Relaxed structures from a DFT study of N on S's site in free-standing monolayer WS2 (2H) under 4% biaxial tension

They can include metastable forms and reference structures, such as a clean host or a free molecule. Learned potentials proposed many of the starting structures, and made any amorphous part.

A slab (NS71W36, charge +2, net moment 1 μB), relaxed in r2SCAN+rVV10:
108
Lattice="19.7807 0 0 -9.8903 17.1306 0 0 0 19" pbc="T T F"
S 0.001 1.903 7.855
S 3.292 1.902 8.082
S 6.593 1.902 8.1
S 9.891 1.907 8.105
S 13.189 1.902 8.1
S 16.491 1.902 8.081
S -1.643 4.754 8.081
S 1.645 4.754 8.082
S 4.939 4.754 8.098
S 8.24 4.758 8.107
S 11.542 4.758 8.106
S 14.843 4.754 8.097
S -3.294 7.613 8.1
S 0.001 7.624 8.088
S 3.296 7.613 8.1
S 6.593 7.611 8.107
S 9.891 7.613 8.109
S 13.189 7.611 8.107
S -4.948 10.467 8.105
S -1.649 10.47 8.101
S 1.651 10.47 8.101
S 4.949 10.466 8.105
S 8.244 10.471 8.107
S 11.538 10.471 8.107
S -6.592 13.325 8.1
S -3.296 13.321 8.101
S 0.001 13.324 8.102
S 3.297 13.321 8.101
S 6.594 13.325 8.1
S 9.891 13.332 8.098
S -8.243 16.185 8.082
S -4.935 16.174 8.088
S -1.645 16.18 8.101
S 1.647 16.18 8.101
S 4.937 16.174 8.087
S 8.245 16.185 8.082
W 3.298 0 9.599
W 6.591 -0.002 9.617
W 9.891 0.003 9.622
W 13.191 -0.002 9.616
W 16.485 0 9.598
W 0.001 0.115 9.557
W -1.549 2.798 9.556
W 1.55 2.798 9.556
W 4.931 2.848 9.609
W 14.852 2.848 9.608
W 8.239 2.855 9.623
W 11.543 2.855 9.623
W -3.282 5.701 9.608
W 0.001 5.711 9.599
W 3.284 5.701 9.609
W 6.586 5.705 9.623
W 9.891 5.709 9.627
W 13.196 5.705 9.623
W -4.942 8.562 9.623
W -1.645 8.563 9.617
W 1.646 8.563 9.617
W 4.944 8.562 9.623
W 8.242 8.565 9.627
W 11.54 8.566 9.627
W -6.594 11.423 9.623
W -3.299 11.418 9.622
W 0.001 11.419 9.62
W 3.301 11.418 9.622
W 6.596 11.423 9.623
W 9.891 11.43 9.623
W -8.242 14.292 9.609
W -4.945 14.279 9.617
W -1.648 14.276 9.62
W 1.65 14.276 9.62
W 4.947 14.279 9.616
W 8.244 14.292 9.608
N 0.001 1.904 10.487
S 3.241 1.898 11.103
S 6.581 1.899 11.136
S 9.892 1.905 11.142
S 13.202 1.899 11.135
S 16.542 1.898 11.103
S -1.614 4.712 11.103
S 1.616 4.712 11.103
S 4.925 4.746 11.133
S 14.857 4.746 11.133
S 8.237 4.756 11.143
S 11.546 4.756 11.143
S -3.285 7.603 11.136
S 0.001 7.607 11.133
S 3.287 7.604 11.136
S 6.589 7.609 11.143
S 9.891 7.613 11.145
S 13.193 7.609 11.143
S -4.946 10.468 11.142
S -1.648 10.466 11.138
S 1.649 10.466 11.138
S 4.947 10.468 11.142
S 8.244 10.475 11.143
S 11.539 10.475 11.143
S -6.596 13.338 11.136
S -3.298 13.325 11.138
S 0.001 13.324 11.138
S 3.3 13.325 11.138
S 6.598 13.338 11.135
S 9.891 13.348 11.133
S -8.265 16.231 11.103
S -4.95 16.182 11.133
S -1.65 16.18 11.138
S 1.652 16.18 11.138
S 4.952 16.182 11.132
S 8.266 16.231 11.103

A slab (NS71W36, charge +1), relaxed in r2SCAN+rVV10:
108
Lattice="19.7807 0 0 -9.8903 17.1306 0 0 0 19" pbc="T T F"
S 0.001 1.903 7.852
S 3.29 1.905 8.082
S 6.595 1.901 8.102
S 9.892 1.903 8.104
S 13.189 1.901 8.102
S 16.494 1.905 8.082
S -1.644 4.75 8.082
S 1.647 4.75 8.082
S 4.944 4.757 8.099
S 8.243 4.758 8.106
S 11.54 4.758 8.106
S 14.839 4.757 8.099
S -3.294 7.615 8.102
S 0.001 7.623 8.089
S 3.296 7.615 8.101
S 6.594 7.613 8.106
S 9.892 7.614 8.109
S 13.189 7.614 8.106
S -4.944 10.469 8.104
S -1.647 10.472 8.099
S 1.65 10.472 8.099
S 4.946 10.469 8.104
S 8.243 10.469 8.106
S 11.54 10.47 8.106
S -6.59 13.325 8.102
S -3.292 13.322 8.1
S 0.001 13.324 8.1
S 3.295 13.322 8.099
S 6.593 13.325 8.102
S 9.892 13.327 8.099
S -8.246 16.186 8.082
S -4.936 16.175 8.089
S -1.644 16.177 8.1
S 1.647 16.177 8.1
S 4.939 16.174 8.089
S 8.249 16.186 8.082
W 3.296 0.001 9.599
W 9.892 -0.001 9.623
W 16.488 0.001 9.598
W 0.001 0.122 9.554
W -1.541 2.794 9.554
W 1.544 2.794 9.554
W 4.931 2.849 9.608
W 14.852 2.849 9.608
W 8.242 2.853 9.624
W 11.542 2.853 9.624
W -3.282 5.7 9.608
W 0.001 5.708 9.598
W 3.285 5.7 9.608
W 6.587 5.706 9.624
W 9.892 5.708 9.628
W 13.196 5.706 9.624
W -4.941 8.565 9.624
W -1.644 8.565 9.617
W 1.646 8.565 9.617
W 4.944 8.565 9.624
W 8.242 8.566 9.628
W 11.542 8.566 9.628
W -6.591 11.423 9.624
W -3.294 11.421 9.623
W 0.001 11.422 9.621
W 3.297 11.421 9.622
W 6.594 11.423 9.624
W 9.892 11.429 9.624
W -8.243 14.292 9.609
W -4.942 14.279 9.618
W -1.646 14.275 9.622
W 1.649 14.275 9.622
W 4.945 14.279 9.617
W 8.245 14.292 9.608
W -3.297 17.128 9.618
W 3.3 17.128 9.617
N 0.001 1.904 10.503
S 3.237 1.903 11.102
S 6.581 1.9 11.135
S 9.892 1.901 11.145
S 13.202 1.9 11.135
S 16.547 1.902 11.102
S -1.615 4.706 11.102
S 1.618 4.706 11.102
S 4.929 4.749 11.132
S 14.854 4.749 11.132
S 8.238 4.755 11.146
S 11.545 4.755 11.146
S -3.285 7.604 11.135
S 0.001 7.606 11.132
S 3.288 7.604 11.135
S 6.59 7.611 11.146
S 9.892 7.614 11.148
S 13.194 7.611 11.146
S -4.942 10.47 11.145
S -1.646 10.468 11.142
S 1.648 10.468 11.142
S 4.945 10.47 11.145
S 8.243 10.475 11.146
S 11.54 10.475 11.146
S -6.596 13.337 11.135
S -3.295 13.325 11.142
S 0.001 13.324 11.143
S 3.298 13.325 11.142
S 6.598 13.337 11.135
S 9.892 13.344 11.132
S -8.27 16.233 11.102
S -4.951 16.183 11.133
S -1.648 16.178 11.142
S 1.651 16.178 11.142
S 4.953 16.183 11.132
S 8.273 16.233 11.102

A slab (NS71W36, net moment 1 μB), relaxed in r2SCAN+rVV10:
108
Lattice="19.7807 0 0 -9.8903 17.1306 0 0 0 19" pbc="T T F"
S 0.001 1.903 7.857
S 3.287 1.907 8.075
S 6.591 1.903 8.095
S 9.891 1.904 8.098
S 13.191 1.903 8.094
S 16.496 1.907 8.074
S -1.645 4.747 8.074
S 1.648 4.747 8.075
S 4.944 4.757 8.092
S 8.242 4.757 8.1
S 11.54 4.758 8.099
S 14.839 4.757 8.09
S -3.294 7.611 8.094
S 0.001 7.617 8.083
S 3.296 7.611 8.095
S 6.593 7.613 8.1
S 9.891 7.613 8.102
S 13.189 7.613 8.099
S -4.945 10.468 8.098
S -1.648 10.469 8.095
S 1.65 10.469 8.095
S 4.947 10.468 8.098
S 8.243 10.47 8.1
S 11.54 10.47 8.1
S -6.593 13.327 8.095
S -3.295 13.323 8.095
S 0.001 13.324 8.095
S 3.297 13.323 8.094
S 6.596 13.326 8.094
S 9.892 13.326 8.091
S -8.25 16.186 8.075
S -4.941 16.177 8.084
S -1.647 16.179 8.095
S 1.648 16.178 8.094
S 4.943 16.177 8.082
S 8.252 16.186 8.074
W 3.29 0.005 9.594
W 6.589 -0.001 9.613
W 9.891 0 9.617
W 13.194 -0.001 9.612
W 16.493 0.004 9.593
W 0.001 0.123 9.551
W -1.541 2.793 9.55
W 1.542 2.793 9.551
W 4.931 2.853 9.605
W 8.239 2.852 9.619
W 11.543 2.852 9.618
W 14.852 2.853 9.603
W -3.286 5.698 9.604
W 0.001 5.701 9.594
W 3.288 5.698 9.605
W 6.588 5.706 9.619
W 9.891 5.709 9.622
W 13.195 5.706 9.618
W -4.94 8.563 9.619
W -1.644 8.561 9.613
W 1.646 8.561 9.613
W 4.942 8.563 9.619
W 8.242 8.566 9.622
W 11.541 8.566 9.622
W -6.592 11.425 9.619
W -3.296 11.42 9.618
W 0.001 11.42 9.616
W 3.298 11.42 9.617
W 6.594 11.425 9.619
W 9.891 11.428 9.618
W -8.247 14.29 9.605
W -4.946 14.281 9.613
W -1.648 14.275 9.617
W 1.65 14.275 9.616
W 4.948 14.28 9.612
W 8.249 14.29 9.604
N 0.001 1.903 10.525
S 3.233 1.905 11.103
S 6.578 1.901 11.134
S 9.892 1.902 11.14
S 13.205 1.901 11.132
S 16.55 1.904 11.102
S -1.616 4.701 11.102
S 1.618 4.702 11.103
S 4.93 4.749 11.131
S 14.853 4.749 11.13
S 8.238 4.755 11.141
S 11.545 4.755 11.141
S -3.286 7.6 11.133
S 0.001 7.599 11.128
S 3.288 7.601 11.133
S 6.59 7.611 11.141
S 9.891 7.613 11.143
S 13.193 7.611 11.141
S -4.943 10.469 11.14
S -1.646 10.465 11.137
S 1.648 10.465 11.137
S 4.945 10.469 11.14
S 8.243 10.474 11.141
S 11.54 10.474 11.141
S -6.599 13.339 11.133
S -3.298 13.326 11.137
S 0.001 13.324 11.138
S 3.3 13.327 11.136
S 6.601 13.339 11.132
S 9.891 13.343 11.13
S -8.275 16.234 11.103
S -4.957 16.186 11.129
S -1.651 16.179 11.137
S 1.653 16.179 11.136
S 4.959 16.186 11.127
S 8.276 16.234 11.102

A slab (NS71W36, charge +1), relaxed in HSE06:
108
Lattice="19.7116 0 0 -9.8558 17.0708 0 0 0 19" pbc="T T F"
S 0 1.897 7.86
S 3.279 1.895 8.087
S 6.572 1.894 8.103
S 9.856 1.897 8.104
S 13.14 1.894 8.103
S 16.433 1.895 8.087
S -1.638 4.737 8.087
S 1.638 4.737 8.087
S 4.925 4.74 8.101
S 8.213 4.741 8.107
S 11.499 4.741 8.107
S 14.787 4.74 8.101
S -3.283 7.589 8.103
S 0 7.601 8.091
S 3.283 7.59 8.103
S 6.57 7.586 8.107
S 9.856 7.587 8.109
S 13.142 7.586 8.107
S -4.928 10.432 8.104
S -1.643 10.437 8.1
S 1.643 10.437 8.1
S 4.928 10.432 8.104
S 8.213 10.433 8.107
S 11.499 10.433 8.107
S -6.567 13.277 8.103
S -3.281 13.275 8.1
S 0 13.277 8.1
S 3.281 13.275 8.1
S 6.567 13.277 8.103
S 9.856 13.281 8.101
S -8.215 16.129 8.087
S -4.916 16.115 8.091
S -1.638 16.12 8.1
S 1.638 16.12 8.1
S 4.916 16.115 8.091
S 8.216 16.129 8.087
W 9.856 -0.001 9.619
W 0 0.119 9.555
W -1.539 2.785 9.554
W 1.539 2.785 9.555
W 4.914 2.837 9.606
W 8.212 2.843 9.621
W 11.5 2.843 9.621
W 14.798 2.837 9.607
W -3.271 5.682 9.607
W 0 5.694 9.597
W 3.272 5.682 9.606
W 6.563 5.685 9.62
W 9.856 5.689 9.624
W 13.149 5.686 9.621
W -4.925 8.535 9.621
W -1.639 8.538 9.615
W 1.639 8.538 9.615
W 4.926 8.536 9.621
W 8.212 8.536 9.624
W 11.5 8.536 9.624
W -6.569 11.382 9.621
W -3.284 11.381 9.619
W 0 11.383 9.618
W 3.285 11.381 9.619
W 6.569 11.382 9.621
W 9.856 11.39 9.62
W -8.213 14.241 9.606
W -4.924 14.227 9.615
W -1.641 14.224 9.618
W 1.641 14.224 9.618
W 4.924 14.227 9.614
W 8.213 14.241 9.606
W -6.567 17.069 9.597
W -3.285 17.067 9.615
W 3.285 17.067 9.615
W 6.568 17.069 9.597
N 0 1.897 10.487
S 3.23 1.892 11.095
S 6.56 1.892 11.128
S 9.856 1.895 11.138
S 13.152 1.892 11.128
S 16.482 1.892 11.095
S -1.611 4.696 11.095
S 1.612 4.696 11.095
S 4.911 4.732 11.125
S 8.209 4.739 11.138
S 11.503 4.739 11.138
S 14.801 4.732 11.126
S -3.276 7.58 11.128
S 0 7.585 11.126
S 3.276 7.58 11.128
S 6.566 7.584 11.138
S 9.856 7.587 11.14
S 13.146 7.584 11.138
S -4.926 10.433 11.138
S -1.641 10.433 11.135
S 1.641 10.433 11.135
S 4.926 10.433 11.138
S 8.213 10.437 11.138
S 11.499 10.437 11.138
S -6.572 13.289 11.128
S -3.283 13.278 11.135
S 0 13.277 11.136
S 3.284 13.278 11.135
S 6.572 13.289 11.128
S 9.856 13.297 11.125
S -4.929 16.123 11.126
S -1.642 16.121 11.135
S 1.642 16.121 11.135
S 4.929 16.123 11.126
S -8.237 16.172 11.095
S 8.237 16.172 11.095

A slab (NS71W36, net moment 1 μB), relaxed in HSE06:
108
Lattice="19.7116 0 0 -9.8558 17.0708 0 0 0 19" pbc="T T F"
S 0 1.897 7.865
S 3.276 1.899 8.076
S 6.568 1.896 8.095
S 9.856 1.898 8.098
S 13.144 1.896 8.094
S 16.436 1.899 8.075
S -1.639 4.732 8.075
S 1.64 4.732 8.075
S 4.926 4.74 8.092
S 8.212 4.741 8.101
S 11.499 4.741 8.1
S 14.786 4.74 8.091
S -3.283 7.585 8.095
S 0 7.593 8.083
S 3.284 7.585 8.095
S 6.57 7.586 8.101
S 9.856 7.587 8.102
S 13.142 7.586 8.1
S -4.929 10.432 8.099
S -1.643 10.433 8.095
S 1.643 10.433 8.095
S 4.929 10.431 8.098
S 8.213 10.433 8.1
S 11.499 10.433 8.101
S -6.571 13.28 8.095
S -3.284 13.276 8.095
S 0 13.277 8.095
S 3.284 13.276 8.095
S 6.572 13.279 8.094
S 9.856 13.28 8.091
S -8.219 16.13 8.076
S -4.923 16.119 8.084
S -1.641 16.122 8.095
S 1.641 16.122 8.095
S 4.923 16.119 8.083
S 8.22 16.129 8.075
W 0 0.118 9.547
W -1.54 2.786 9.547
W 1.54 2.786 9.548
W 3.281 0.003 9.59
W 6.566 -0.001 9.609
W 9.856 0 9.613
W 13.146 -0.001 9.608
W 16.431 0.003 9.589
W 4.913 2.843 9.601
W 8.21 2.843 9.615
W 11.502 2.843 9.614
W 14.799 2.843 9.6
W -3.275 5.678 9.6
W 0 5.685 9.589
W 3.276 5.678 9.6
W 6.564 5.686 9.615
W 9.856 5.689 9.618
W 13.148 5.686 9.614
W -4.924 8.533 9.615
W -1.64 8.532 9.608
W 1.64 8.532 9.608
W 4.925 8.533 9.615
W 8.212 8.536 9.618
W 11.5 8.536 9.618
W -6.57 11.384 9.615
W -3.286 11.38 9.614
W 0 11.38 9.612
W 3.286 11.38 9.613
W 6.571 11.384 9.615
W 9.856 11.388 9.614
W -8.219 14.24 9.601
W -4.929 14.23 9.609
W -1.642 14.226 9.612
W 1.643 14.226 9.612
W 4.93 14.23 9.608
W 8.219 14.24 9.6
N 0 1.897 10.509
S 3.224 1.896 11.094
S 6.555 1.895 11.125
S 9.856 1.896 11.132
S 13.157 1.895 11.123
S 16.488 1.895 11.093
S -1.611 4.689 11.093
S 1.611 4.689 11.093
S 4.911 4.732 11.123
S 8.209 4.739 11.133
S 11.504 4.739 11.132
S 14.801 4.732 11.122
S -3.275 7.574 11.124
S 0 7.575 11.12
S 3.276 7.575 11.124
S 6.566 7.584 11.133
S 9.856 7.587 11.135
S 13.146 7.584 11.132
S -4.927 10.432 11.132
S -1.641 10.429 11.128
S 1.642 10.429 11.128
S 4.927 10.433 11.131
S 8.213 10.438 11.132
S 11.499 10.438 11.133
S -6.577 13.292 11.124
S -3.287 13.279 11.128
S 0 13.277 11.13
S 3.288 13.28 11.128
S 6.577 13.292 11.124
S 9.856 13.297 11.122
S -4.938 16.128 11.12
S -1.645 16.123 11.128
S 1.646 16.123 11.128
S 4.938 16.128 11.119
S -8.243 16.176 11.094
S 8.243 16.176 11.093

A slab (NS71W36, charge -1), relaxed in r2SCAN+rVV10:
108
Lattice="19.7807 0 0 -9.8903 17.1306 0 0 0 19" pbc="T T F"
S 0 1.903 7.856
S 3.28 1.914 8.07
S 6.587 1.905 8.092
S 9.891 1.903 8.099
S 13.195 1.905 8.092
S 16.502 1.913 8.069
S -1.648 4.738 8.07
S 1.65 4.738 8.07
S 4.947 4.759 8.087
S 8.242 4.757 8.101
S 11.54 4.756 8.101
S 14.835 4.759 8.087
S -3.294 7.607 8.092
S 0.001 7.607 8.083
S 3.295 7.607 8.092
S 6.593 7.614 8.101
S 9.891 7.613 8.103
S 13.189 7.614 8.101
S -4.945 10.469 8.1
S -1.648 10.466 8.098
S 1.649 10.466 8.098
S 4.946 10.468 8.1
S 8.241 10.469 8.101
S 11.541 10.47 8.101
S -6.598 13.329 8.093
S -3.299 13.325 8.098
S 0 13.324 8.098
S 3.3 13.325 8.098
S 6.599 13.329 8.092
S 9.891 13.322 8.087
S -8.26 16.189 8.071
S -4.951 16.182 8.084
S -1.651 16.18 8.098
S 1.651 16.18 8.097
S 4.951 16.182 8.083
S 8.261 16.188 8.07
W 0 0.136 9.549
W -1.531 2.788 9.547
W 1.531 2.787 9.549
W 3.278 0.011 9.591
W 6.582 0.002 9.613
W 9.891 0 9.619
W 13.199 0.002 9.613
W 16.503 0.01 9.591
W 4.93 2.861 9.604
W 8.237 2.851 9.62
W 11.545 2.851 9.62
W 14.852 2.86 9.603
W 0.001 5.689 9.591
W 3.295 5.694 9.604
W 6.589 5.707 9.619
W 9.891 5.708 9.623
W 13.193 5.707 9.618
W 16.488 5.694 9.603
W -4.939 8.562 9.62
W -1.644 8.554 9.613
W 1.645 8.554 9.613
W 4.94 8.562 9.62
W 8.241 8.566 9.623
W 11.541 8.566 9.623
W -6.593 11.427 9.62
W -3.297 11.42 9.619
W 0 11.418 9.618
W 3.298 11.42 9.619
W 6.594 11.427 9.62
W 9.891 11.426 9.619
W -4.953 14.284 9.613
W -1.65 14.276 9.618
W 1.651 14.276 9.618
W 4.954 14.284 9.613
W 8.255 14.286 9.604
W 11.527 14.286 9.604
N 0 1.904 10.562
S 3.223 1.912 11.105
S 6.572 1.904 11.135
S 9.891 1.902 11.141
S 13.21 1.904 11.135
S 16.559 1.911 11.105
S -1.618 4.689 11.105
S 1.619 4.69 11.106
S 4.931 4.75 11.132
S 14.851 4.75 11.132
S 8.238 4.754 11.142
S 11.544 4.754 11.141
S -3.286 7.594 11.135
S 0 7.586 11.127
S 3.287 7.594 11.135
S 6.589 7.611 11.142
S 9.891 7.613 11.144
S 13.194 7.611 11.141
S -4.943 10.469 11.141
S -1.647 10.46 11.137
S 1.648 10.46 11.137
S 4.945 10.469 11.141
S 8.242 10.474 11.142
S 11.54 10.474 11.142
S -6.605 13.342 11.135
S -3.303 13.329 11.137
S 0 13.324 11.139
S 3.304 13.329 11.137
S 6.606 13.342 11.135
S 9.891 13.34 11.132
S -8.287 16.239 11.106
S -4.969 16.193 11.128
S -1.656 16.182 11.137
S 1.656 16.182 11.137
S 4.97 16.192 11.127
S 8.287 16.239 11.106

A slab (NS71W36, charge -1), relaxed in HSE06:
108
Lattice="19.7116 0 0 -9.8558 17.0708 0 0 0 19" pbc="T T F"
S 0 1.897 7.861
S 3.266 1.908 8.074
S 6.564 1.899 8.096
S 9.856 1.897 8.103
S 13.148 1.899 8.096
S 16.444 1.907 8.071
S -1.642 4.722 8.072
S 1.643 4.72 8.073
S 4.931 4.743 8.09
S 8.214 4.74 8.105
S 11.499 4.74 8.104
S 14.782 4.743 8.09
S -3.283 7.58 8.096
S 0 7.581 8.087
S 3.284 7.58 8.096
S 6.569 7.588 8.105
S 9.856 7.587 8.107
S 13.143 7.588 8.104
S -4.928 10.432 8.103
S -1.643 10.429 8.102
S 1.643 10.429 8.102
S 4.928 10.432 8.103
S 8.212 10.432 8.104
S 11.5 10.433 8.105
S -6.576 13.282 8.096
S -3.288 13.279 8.102
S 0 13.277 8.102
S 3.288 13.278 8.102
S 6.576 13.282 8.096
S 9.856 13.274 8.09
S -8.232 16.133 8.073
S -4.934 16.126 8.087
S -1.645 16.124 8.102
S 1.645 16.124 8.102
S 4.933 16.125 8.086
S 8.232 16.133 8.073
W 0 0.134 9.547
W -1.528 2.779 9.544
W 1.526 2.778 9.548
W 3.267 0.011 9.589
W 6.559 0.003 9.612
W 9.856 0.001 9.618
W 13.153 0.003 9.612
W 16.444 0.01 9.589
W 8.208 2.842 9.619
W 11.505 2.842 9.618
W 4.913 2.853 9.602
W 14.8 2.852 9.601
W 0 5.67 9.589
W 3.285 5.673 9.602
W 6.567 5.688 9.617
W 9.856 5.689 9.622
W 13.146 5.687 9.617
W 16.429 5.673 9.601
W -4.922 8.532 9.618
W -1.639 8.524 9.612
W 1.639 8.524 9.612
W 4.923 8.532 9.619
W 8.212 8.536 9.622
W 11.5 8.536 9.622
W -6.571 11.387 9.619
W -3.286 11.38 9.618
W 0 11.378 9.618
W 3.286 11.38 9.618
W 6.571 11.387 9.619
W 9.856 11.385 9.617
W -4.936 14.235 9.612
W -1.645 14.227 9.618
W 1.645 14.227 9.618
W 4.937 14.234 9.612
W 8.227 14.235 9.601
W 11.484 14.235 9.601
N 0 1.897 10.553
S 3.211 1.906 11.098
S 6.548 1.898 11.129
S 9.856 1.896 11.135
S 13.164 1.898 11.128
S 16.501 1.905 11.098
S -1.613 4.673 11.097
S 1.614 4.673 11.098
S 4.915 4.734 11.126
S 8.209 4.738 11.136
S 11.504 4.738 11.136
S 14.798 4.734 11.126
S -3.275 7.566 11.128
S 0 7.559 11.121
S 3.276 7.567 11.129
S 6.565 7.585 11.136
S 9.856 7.587 11.139
S 13.147 7.584 11.136
S -4.927 10.432 11.135
S -1.642 10.424 11.131
S 1.642 10.423 11.131
S 4.927 10.433 11.135
S 8.212 10.438 11.136
S 11.499 10.438 11.136
S -6.583 13.296 11.128
S -3.292 13.282 11.131
S 0 13.277 11.134
S 3.293 13.282 11.131
S 6.584 13.296 11.128
S 9.856 13.293 11.126
S -4.953 16.137 11.121
S -1.651 16.126 11.131
S 1.651 16.126 11.131
S 4.953 16.136 11.121
S -8.259 16.182 11.098
S 8.259 16.182 11.098

A slab (NS71W36, charge -2, net moment 1 μB), relaxed in r2SCAN+rVV10:
108
Lattice="19.7807 0 0 -9.8903 17.1306 0 0 0 19" pbc="T T F"
S 0.001 1.904 7.854
S 3.28 1.915 8.073
S 6.588 1.905 8.098
S 9.892 1.904 8.106
S 13.195 1.905 8.097
S 16.502 1.914 8.072
S -1.649 4.739 8.071
S 1.65 4.737 8.073
S 4.948 4.759 8.093
S 8.242 4.757 8.108
S 11.54 4.756 8.108
S 14.835 4.759 8.093
S -3.294 7.606 8.098
S 0.001 7.607 8.088
S 3.296 7.607 8.098
S 6.593 7.614 8.108
S 9.892 7.614 8.111
S 13.189 7.614 8.107
S -4.945 10.468 8.106
S -1.648 10.466 8.103
S 1.65 10.465 8.104
S 4.947 10.469 8.106
S 8.241 10.47 8.108
S 11.541 10.469 8.107
S -6.598 13.329 8.098
S -3.298 13.324 8.103
S 0.002 13.324 8.105
S 3.3 13.325 8.104
S 6.6 13.328 8.097
S 9.891 13.322 8.093
S -8.259 16.187 8.071
S -4.95 16.182 8.088
S -1.651 16.181 8.104
S 1.652 16.18 8.104
S 4.953 16.183 8.089
S 8.261 16.188 8.072
W 0.001 0.136 9.546
W -1.529 2.787 9.546
W 1.53 2.786 9.547
W 3.277 0.01 9.591
W 6.582 0.003 9.616
W 9.892 0.001 9.623
W 13.2 0.004 9.616
W 16.506 0.012 9.592
W 4.929 2.86 9.606
W 8.237 2.851 9.624
W 11.547 2.851 9.624
W 14.853 2.859 9.606
W 0 5.687 9.591
W 3.293 5.693 9.606
W 6.588 5.707 9.622
W 9.891 5.708 9.628
W 13.194 5.707 9.622
W 16.489 5.693 9.605
W -4.938 8.561 9.623
W -1.643 8.553 9.615
W 1.646 8.552 9.616
W 4.939 8.562 9.624
W 8.241 8.566 9.628
W 11.541 8.566 9.628
W -6.594 11.428 9.623
W -3.296 11.42 9.622
W 0.001 11.418 9.622
W 3.299 11.42 9.623
W 6.595 11.429 9.623
W 9.892 11.426 9.622
W -4.953 14.285 9.615
W -1.65 14.277 9.622
W 1.652 14.277 9.622
W 4.956 14.284 9.616
W 8.254 14.288 9.606
W 11.527 14.288 9.605
N 0 1.903 10.56
S 3.221 1.913 11.103
S 6.571 1.904 11.135
S 9.892 1.902 11.142
S 13.211 1.904 11.136
S 16.562 1.912 11.104
S -1.618 4.687 11.103
S 1.619 4.687 11.103
S 4.93 4.749 11.132
S 14.853 4.749 11.132
S 8.237 4.754 11.143
S 11.546 4.754 11.143
S -3.285 7.592 11.135
S 0.001 7.584 11.126
S 3.286 7.593 11.135
S 6.588 7.61 11.143
S 9.892 7.614 11.146
S 13.194 7.611 11.143
S -4.943 10.469 11.141
S -1.647 10.46 11.137
S 1.648 10.459 11.137
S 4.946 10.47 11.142
S 8.242 10.476 11.143
S 11.54 10.475 11.143
S -6.606 13.344 11.135
S -3.303 13.329 11.137
S 0.002 13.324 11.14
S 3.305 13.329 11.138
S 6.607 13.343 11.136
S 9.892 13.343 11.131
S -8.288 16.24 11.103
S -4.97 16.194 11.126
S -1.657 16.183 11.137
S 1.658 16.182 11.138
S 4.973 16.194 11.126
S 8.289 16.241 11.104

A slab (NS71W36, charge +1), relaxed in rev-vdW-DF2:
108
Lattice="19.801 0 0 -9.9005 17.1482 0 0 0 19" pbc="T T F"
S 0 1.905 7.845
S 3.292 1.906 8.071
S 6.601 1.903 8.089
S 9.901 1.905 8.089
S 13.201 1.903 8.088
S 16.509 1.906 8.071
S -1.647 4.756 8.071
S 1.647 4.756 8.071
S 4.948 4.762 8.086
S 8.25 4.763 8.091
S 11.551 4.763 8.091
S 14.853 4.762 8.086
S -3.298 7.623 8.088
S 0 7.631 8.076
S 3.298 7.623 8.088
S 6.6 7.621 8.091
S 9.901 7.622 8.093
S 13.201 7.621 8.091
S -4.95 10.48 8.089
S -1.65 10.483 8.085
S 1.65 10.483 8.085
S 4.95 10.479 8.089
S 8.25 10.48 8.091
S 11.551 10.48 8.091
S -6.598 13.339 8.089
S -3.297 13.336 8.086
S 0 13.338 8.085
S 3.297 13.336 8.085
S 6.598 13.339 8.088
S 9.901 13.34 8.086
S -8.255 16.202 8.072
S -4.942 16.191 8.076
S -1.647 16.194 8.086
S 1.647 16.193 8.085
S 4.942 16.191 8.076
S 8.255 16.202 8.072
W 3.299 0 9.599
W 9.901 -0.001 9.62
W 16.502 0 9.598
W 0 0.117 9.557
W -1.549 2.799 9.557
W 1.548 2.799 9.557
W 4.936 2.852 9.607
W 8.249 2.856 9.621
W 11.552 2.856 9.621
W 14.865 2.852 9.607
W -3.288 5.707 9.607
W 0 5.715 9.598
W 3.288 5.707 9.607
W 6.593 5.712 9.62
W 9.901 5.715 9.624
W 13.207 5.712 9.62
W -4.948 8.574 9.621
W -1.647 8.575 9.615
W 1.647 8.575 9.615
W 4.948 8.574 9.621
W 8.249 8.575 9.624
W 11.552 8.575 9.624
W -6.599 11.434 9.621
W -3.299 11.433 9.62
W 0 11.433 9.619
W 3.299 11.433 9.619
W 6.599 11.434 9.621
W 9.901 11.44 9.621
W -8.252 14.306 9.607
W -4.948 14.293 9.616
W -1.649 14.289 9.619
W 1.649 14.289 9.619
W 4.948 14.293 9.615
W 8.252 14.306 9.607
W -3.301 17.145 9.616
W 3.301 17.145 9.615
N 0 1.906 10.504
S 3.243 1.904 11.113
S 6.589 1.902 11.144
S 13.212 1.902 11.144
S 16.558 1.904 11.113
S -1.62 4.715 11.113
S 1.62 4.714 11.113
S 4.935 4.755 11.142
S 14.866 4.755 11.142
S -3.291 7.613 11.144
S 0 7.616 11.142
S 3.291 7.613 11.144
S -6.603 13.349 11.144
S 6.603 13.349 11.144
S 9.9 13.355 11.142
S -8.278 16.246 11.113
S -4.955 16.198 11.143
S 4.955 16.198 11.142
S 8.278 16.246 11.113
S 9.901 1.904 11.154
S 8.246 4.761 11.154
S 11.555 4.761 11.154
S 6.596 7.619 11.154
S 9.901 7.622 11.155
S 13.205 7.619 11.154
S -4.949 10.48 11.153
S -1.649 10.48 11.151
S 1.649 10.479 11.151
S 4.949 10.48 11.153
S 8.25 10.484 11.154
S 11.551 10.484 11.154
S -3.299 13.339 11.151
S 0 13.337 11.152
S 3.299 13.338 11.151
S -1.651 16.194 11.151
S 1.651 16.194 11.151
